Relaxed surfaces of InLi3P2 (P42/nmc)

Miller indices refer to the conventional cell with roughly a = 4.2 Å, c = 11.9 Å. A slab's termination, or an adsorbate's site, needn't be the most stable one. Unless it was free, the lattice is the bulk crystal's, which may come from another functional.

A (001) slab (2 In, 6 Li and 4 P atoms), relaxed in r2SCAN:
12
Lattice="4.2189 0 0 0 4.2189 0 0 0 26.1874" pbc="T T F"
Li 0 0 7.486
P 2.109 0 8.547
In 2.109 2.109 10.029
Li 0 0 10.18
P 0 2.109 11.589
Li 0 0 13.003
Li 2.109 2.109 13.184
P 2.109 0 14.599
Li 2.109 2.109 16.007
In 0 0 16.158
P 0 2.109 17.64
Li 2.109 2.109 18.701

A (102) slab (6 In, 18 Li and 12 P atoms), relaxed in r2SCAN:
36
Lattice="4.2189 0 0 0 14.7603 0 0 0 23.1445" pbc="T T F"
Li 2.109 1.395 7.185
Li 0 5.165 7.189
Li 2.109 8.605 7.526
In 0 12.333 7.723
P 0 2.605 7.957
P 2.109 13.696 7.952
P 2.109 6.246 8.09
P 0 9.878 8.19
In 2.109 3.875 8.893
Li 0 0.372 9.019
Li 0 7.175 9.011
Li 2.109 10.94 9.105
Li 0 2.67 10.601
Li 2.109 13.531 10.596
Li 2.109 6.381 10.708
In 0 9.885 10.833
P 0 0.082 11.505
P 2.109 3.808 11.511
P 0 7.479 11.633
P 2.109 11.205 11.639
In 2.109 1.402 12.312
Li 0 4.906 12.436
Li 2.109 8.617 12.544
Li 0 12.517 12.548
Li 0 0.347 14.039
Li 2.109 4.112 14.134
Li 2.109 10.915 14.126
In 0 7.413 14.252
P 2.109 1.409 14.954
P 0 5.042 15.054
P 2.109 8.682 15.188
P 0 12.351 15.193
In 2.109 13.714 15.422
Li 0 2.683 15.619
Li 2.109 6.122 15.955
Li 0 9.892 15.959

A (203) slab (12 In, 36 Li and 24 P atoms), relaxed in r2SCAN:
72
Lattice="4.2189 0 0 0 27.3289 0 0 0 26.4924" pbc="T T F"
In 0 27.285 7.609
P 2.109 1.348 7.732
Li 2.109 23.626 7.916
Li 0 20.207 8.048
P 0 24.929 8.416
Li 0 2.732 8.497
Li 2.109 16.451 8.494
P 2.109 21.378 8.817
P 0 17.744 9.108
Li 2.109 26.173 9.18
In 0 12.735 9.51
P 2.109 14.114 9.568
Li 0 22.438 9.587
Li 2.109 9.019 9.783
In 2.109 19.119 9.877
Li 0 5.661 9.984
Li 2.109 1.611 10.35
P 0 10.36 10.289
Li 0 15.671 10.446
P 2.109 6.76 10.679
P 0 3.113 10.936
In 0 25.349 11.025
Li 2.109 11.533 11.062
Li 2.109 21.864 11.385
Li 0 7.838 11.484
In 2.109 4.472 11.724
Li 0 18.145 11.722
P 2.109 26.734 11.671
Li 2.109 14.284 12.213
P 0 23.074 12.177
Li 0 0.891 12.306
P 2.109 19.387 12.48
In 0 10.707 12.912
Li 2.109 24.356 12.903
P 0 15.694 12.95
Li 0 20.616 13.237
Li 2.109 7.195 13.255
P 2.109 12.117 13.542
Li 0 3.455 13.59
In 2.109 17.103 13.58
P 0 8.424 14.012
Li 2.109 26.92 14.187
P 2.109 4.737 14.315
Li 0 13.527 14.279
P 0 1.076 14.822
Li 2.109 9.666 14.77
In 0 23.338 14.768
Li 2.109 19.973 15.009
Li 0 5.947 15.107
Li 0 16.278 15.43
In 2.109 2.462 15.468
P 2.109 24.698 15.557
P 0 21.051 15.814
Li 2.109 12.139 16.046
Li 0 26.2 16.142
P 2.109 17.451 16.204
Li 2.109 22.15 16.508
In 0 8.692 16.615
Li 0 18.791 16.709
Li 2.109 5.373 16.906
P 0 13.697 16.924
In 2.109 15.076 16.982
Li 0 1.638 17.312
P 2.109 10.067 17.384
P 0 6.433 17.676
Li 0 11.359 17.998
Li 2.109 25.079 17.995
P 2.109 2.882 18.076
Li 2.109 7.604 18.444
Li 0 4.185 18.577
P 0 26.463 18.76
In 2.109 0.526 18.883

A (101) slab (6 In, 18 Li and 12 P atoms), relaxed in r2SCAN:
36
Lattice="4.2189 0 0 0 12.8245 0 0 0 26.2923" pbc="T T F"
P 2.109 1.419 7.525
In 0 0.025 7.604
Li 0 2.904 8.082
Li 2.109 9.28 8.435
P 0 10.639 8.747
Li 0 6.021 9.15
Li 2.109 11.983 9.323
P 2.109 7.202 9.69
Li 2.109 2.058 10.079
Li 0 8.398 10.306
P 0 3.621 10.443
In 2.109 5.08 11.027
In 0 11.436 11.269
P 2.109 0.073 11.706
Li 0 1.63 12.122
Li 2.109 8.025 12.165
P 0 9.355 12.744
Li 0 4.347 13.019
Li 2.109 10.726 13.273
P 2.109 5.718 13.549
Li 0 7.048 14.127
Li 2.109 0.619 14.17
P 0 2.175 14.587
In 2.109 3.637 15.023
In 0 9.993 15.265
P 2.109 11.452 15.849
Li 2.109 6.675 15.987
Li 0 0.19 16.213
P 0 7.871 16.603
Li 0 3.09 16.969
Li 2.109 9.051 17.143
P 2.109 4.434 17.545
Li 0 5.793 17.858
Li 2.109 12.169 18.21
In 2.109 2.223 18.689
P 0 0.83 18.767
